Relaxed point defects in BaTi2O5 (C2)

Each is one defect in a periodic cell, named by the atoms that it adds and removes. Nearby atoms may have rearranged, and its site needn't be the most stable one. Unless it was free, the lattice is the bulk crystal's, which may come from another functional.

One interstitial H atom (Ba9HO45Ti18, charge +1), loosely relaxed in r2SCAN:
73
Lattice="-2.1314 0 9.232 8.4511 -5.8888 0.0023 8.4511 5.8888 0.0023" pbc="T T T"
Ba 6.188 -3.903 0.15
Ba 6.277 0.026 0.153
Ba 6.164 3.897 0.209
O 4.633 -1.91 1.141
O 13.075 -0.008 1.139
O 4.473 1.806 1.221
H 3.926 0.998 1.27
O 10.621 -1.982 1.689
O 2.226 0.056 1.698
O 10.664 1.956 1.711
O 8.572 -3.958 1.912
Ti 8.665 -1.833 1.92
O 8.586 -0.021 1.913
Ti 0.225 0.135 1.923
O 8.612 3.877 1.914
Ti 8.731 2.087 1.986
O 6.847 1.957 2.627
O 6.871 -1.976 2.673
O 15.323 -0.034 2.655
Ti 5.008 -1.943 2.831
Ti 13.458 -0.009 2.826
O 13.23 -2.007 3.072
Ti 5.077 1.967 3.098
O 13.22 1.954 3.113
O 4.768 -0.003 3.166
Ti 11.137 -1.997 3.419
Ti 11.199 1.936 3.444
Ti 2.691 -0.022 3.457
O 3.12 -1.979 3.689
O 11.582 -0.021 3.684
O 3.083 1.952 3.704
O 9.375 -1.96 3.938
O 0.916 -0.01 3.922
O 9.373 1.964 3.904
Ba 7.387 -3.917 4.61
Ba 7.434 -0.011 4.621
Ba 7.439 3.975 4.639
O 5.355 1.962 5.084
O 5.395 -1.973 5.287
O 13.849 -0.009 5.277
O 11.653 -1.975 5.524
O 3.192 -0.011 5.538
O 11.645 1.947 5.532
Ti 3.607 -1.983 5.779
Ti 12.074 -0.032 5.779
Ti 3.571 1.949 5.777
O 1.546 -1.963 6.125
O 9.996 -0.012 6.113
O 1.581 1.956 6.101
Ti 9.792 -1.956 6.414
Ti 9.787 1.958 6.415
Ti 1.342 -0.004 6.454
O 7.915 1.934 6.526
O 7.92 -2.012 6.585
O -0.523 0.006 6.592
O 6.187 -0.032 7.238
O 6.199 3.892 7.241
O 6.148 -3.974 7.283
Ti 6.084 -1.836 7.264
Ti 14.538 0.098 7.304
Ti 6.152 2.086 7.353
O 4.124 -1.953 7.51
O 12.582 -0.044 7.518
O 4.195 1.959 7.472
O 10.178 -1.98 8.1
O 1.723 0.048 8.137
O 10.147 1.967 8.103
Ba 8.437 -3.849 8.955
Ba 8.591 0.01 9.071
Ba 8.592 3.967 9.084
O 6.293 -1.963 9.221
O 6.386 1.949 9.191
O 6.319 5.856 9.231

One interstitial H atom (Ba9HO45Ti18, charge -1), loosely relaxed in r2SCAN:
73
Lattice="-2.1314 0 9.232 8.4511 -5.8888 0.0023 8.4511 5.8888 0.0023" pbc="T T T"
Ba 6.138 -0.027 0.141
Ba 6.141 3.991 0.148
Ba 6.17 -3.909 0.162
H 7.171 1.973 0.931
O 4.585 -1.979 1.149
O 13.033 0.023 1.153
O 4.661 1.964 1.197
O 10.617 -1.966 1.714
O 2.171 -0.009 1.715
O 10.605 1.948 1.709
O 8.579 -3.972 1.924
Ti 8.653 -1.845 1.935
O 8.529 -0.035 1.885
Ti 0.204 0.105 1.94
Ti 8.545 2.063 1.876
O 8.523 3.884 1.877
O 6.845 -2.003 2.647
O 15.291 -0.01 2.651
Ti 4.971 -1.985 2.842
Ti 13.418 0.011 2.847
Ti 5.014 1.958 2.911
O 6.849 1.952 3
O 13.186 -1.952 3.142
O 4.743 -0.028 3.141
O 13.217 1.956 3.135
Ti 11.153 -1.993 3.449
Ti 2.704 -0.008 3.448
Ti 11.092 1.946 3.42
O 3.094 -1.972 3.689
O 11.54 -0.013 3.692
O 3.079 1.951 3.698
O 9.353 -1.96 3.933
O 0.905 -0.007 3.932
O 9.372 1.959 3.988
Ba 7.369 -3.917 4.617
Ba 7.382 -0.014 4.634
Ba 7.389 3.958 4.62
O 5.333 1.953 5.24
O 5.38 -1.981 5.259
O 13.825 0.012 5.254
O 11.639 -1.976 5.547
O 3.19 -0.013 5.547
O 11.649 1.95 5.545
Ti 3.603 -1.993 5.769
Ti 12.054 -0.01 5.768
Ti 3.619 1.941 5.823
O 1.544 -1.962 6.1
O 9.991 -0.02 6.11
O 1.534 1.953 6.103
Ti 9.77 -1.978 6.398
Ti 1.316 -0.002 6.396
O 7.91 1.941 6.429
Ti 9.766 1.957 6.368
O 7.906 -2.013 6.574
O -0.543 0.003 6.563
O 6.169 -0.067 7.241
O 6.179 3.928 7.222
O 6.168 -3.967 7.267
Ti 6.093 -1.863 7.297
Ti 14.544 0.105 7.304
Ti 6.172 2.094 7.288
O 4.127 -1.993 7.504
O 12.578 0.012 7.505
O 4.185 1.96 7.547
O 10.149 -1.98 8.089
O 1.695 0.015 8.088
O 10.124 1.969 8.071
O 6.736 1.957 9.004
Ba 8.59 -3.91 9.089
Ba 8.583 0.018 9.064
Ba 8.568 3.94 9.082
O 6.308 -1.998 9.225
O 14.764 -0.005 9.222
